Relaxed structures: BaTl2Cr2O8

One point defect at a time was put into BaTl2Cr2O8: Cr vacancy; Tl vacancy; O interstitial. The perfect cell has 26 atoms. Its lattice was held, and the atoms relaxed.

A neutral Cr vacancy in BaTl2Cr2O8 (R-3m), 26-atom cell, relaxed in r2SCAN:
25
Lattice="2.8795 4.9874 0 2.8795 -4.9874 0 -2.8795 1.6625 -14.8082" pbc="T T T"
O 0 3.325 -14.713
Cr 0 0 -13.278
O 0 -1.554 -12.728
O -1.346 0.777 -12.728
O 1.346 0.777 -12.728
Tl 0 3.325 -11.918
Tl 2.879 1.662 -10.531
O 1.352 -0.78 -9.543
O 0 1.561 -9.543
O 1.528 4.207 -9.543
Cr 0 0 -9.018
O 0 0 -7.387
Ba 2.879 -1.662 -7.35
O 2.879 1.662 -6.004
O 1.172 -2.648 -5.516
O 2.879 0.309 -5.516
O 1.708 2.339 -5.516
Tl 0 0 -4.654
Tl 2.879 -1.662 -3.048
O 1.536 0.887 -2.088
O 4.223 0.887 -2.088
O 2.879 3.214 -2.088
Cr 2.879 1.662 -1.551
O 2.879 -1.662 -0.102
Ba 0 0 -0.065

A neutral Cr vacancy in BaTl2Cr2O8 (R-3m), 26-atom cell, relaxed in PBEsol:
25
Lattice="2.8538 4.9429 0 2.8538 -4.9429 0 -2.8538 1.6476 -14.6691" pbc="T T T"
O 0 3.295 -14.558
Cr 0 0 -13.16
O 0 -1.557 -12.609
O -1.348 0.778 -12.609
O 1.348 0.778 -12.609
Tl 0 3.295 -11.8
Tl 2.854 1.648 -10.441
O 1.355 -0.782 -9.455
O 0 1.565 -9.455
O 1.499 4.161 -9.455
Cr 0 0 -8.931
Ba 2.854 -1.648 -7.282
O 0 0 -7.298
O 2.854 1.648 -5.944
O 1.173 -2.618 -5.46
O 2.854 0.293 -5.46
O 1.681 2.325 -5.46
Tl 0 0 -4.598
Tl 2.854 -1.648 -3.02
O 1.507 0.87 -2.075
O 4.2 0.87 -2.075
O 2.854 3.202 -2.075
Cr 2.854 1.648 -1.536
O 2.854 -1.648 -0.126
Ba 0 0 -0.067

A neutral Tl vacancy in BaTl2Cr2O8 (R-3m), 26-atom cell, spin-polarized, relaxed in r2SCAN:
25
Lattice="2.8795 4.9874 0 2.8795 -4.9874 0 -2.8795 1.6625 -14.8082" pbc="T T T"
Cr 0 0 -13.324
O 0 -1.562 -12.787
O -1.353 0.781 -12.787
O 1.353 0.781 -12.787
Tl 0 3.325 -11.849
Tl 2.879 1.662 -10.24
O 1.344 -0.776 -9.388
O 0 1.552 -9.388
O 1.535 4.211 -9.388
Cr 0 0 -8.836
O 2.879 1.662 -7.368
Ba 2.879 -1.662 -7.245
O 0 0 -7.197
Cr 2.879 1.662 -5.724
O 1.344 -2.549 -5.178
O 2.879 0.11 -5.178
O 1.535 2.439 -5.178
Tl 0 0 -4.146
O 1.509 0.871 -2.342
O 4.25 0.871 -2.342
O 2.879 3.245 -2.342
Cr 2.879 1.662 -1.861
O 2.879 1.662 -0.231
O 2.879 -1.662 -0.139
Ba 0 0 -0.105

A neutral Tl vacancy in BaTl2Cr2O8 (R-3m), 26-atom cell, spin-polarized, relaxed in PBEsol:
25
Lattice="2.8538 4.9429 0 2.8538 -4.9429 0 -2.8538 1.6476 -14.6691" pbc="T T T"
Cr 0 0 -13.133
O 0 -1.567 -12.598
O -1.357 0.784 -12.598
O 1.357 0.784 -12.598
Tl 0 3.295 -11.721
Tl 2.854 1.648 -10.178
O 1.351 -0.78 -9.387
O 0 1.56 -9.387
O 1.503 4.163 -9.387
Cr 0 0 -8.838
O 2.854 1.648 -7.382
Ba 2.854 -1.648 -7.216
O 0 0 -7.205
Cr 2.854 1.648 -5.732
O 1.346 -2.518 -5.186
O 2.854 0.094 -5.186
O 1.508 2.425 -5.186
Tl 0 0 -4.107
O 1.487 0.858 -2.24
O 4.221 0.858 -2.24
O 2.854 3.226 -2.24
Cr 2.854 1.648 -1.75
O 2.854 -1.648 -0.088
Ba 0 0 -0.078
O 2.854 1.648 -0.113

A neutral O interstitial in BaTl2Cr2O8 (R-3m), 26-atom cell, spin-polarized, relaxed in r2SCAN:
{"group": "R-3m", "cell": {"a": 5.759, "c": 44.425}, "sites": [["Ba", "6c", 0, 0, 0.253], ["Cr", "6c", 0, 0, 0.0466], ["Cr", "6c", 0, 0, 0.4491], ["O", "3b", 0, 0, 0.5], ["O", "6c", 0, 0, 0.0835], ["O", "6c", 0, 0, 0.4123], ["O", "18h", 0.0126, 0.5063, 0.1257], ["O", "18h", 0.0229, 0.5115, 0.6324], ["Tl", "6c", 0, 0, 0.1462], ["Tl", "6c", 0, 0, 0.3494]]}

A neutral O interstitial in BaTl2Cr2O8 (R-3m), 26-atom cell, spin-polarized, relaxed in PBEsol:
{"group": "R-3m", "cell": {"a": 5.708, "c": 44.007}, "sites": [["Ba", "6c", 0, 0, 0.2524], ["Cr", "6c", 0, 0, 0.0471], ["Cr", "6c", 0, 0, 0.451], ["O", "3b", 0, 0, 0.5], ["O", "6c", 0, 0, 0.0843], ["O", "6c", 0, 0, 0.4137], ["O", "18h", 0.0067, 0.5033, 0.127], ["O", "18h", 0.0191, 0.5095, 0.6321], ["Tl", "6c", 0, 0, 0.1481], ["Tl", "6c", 0, 0, 0.3497]]}
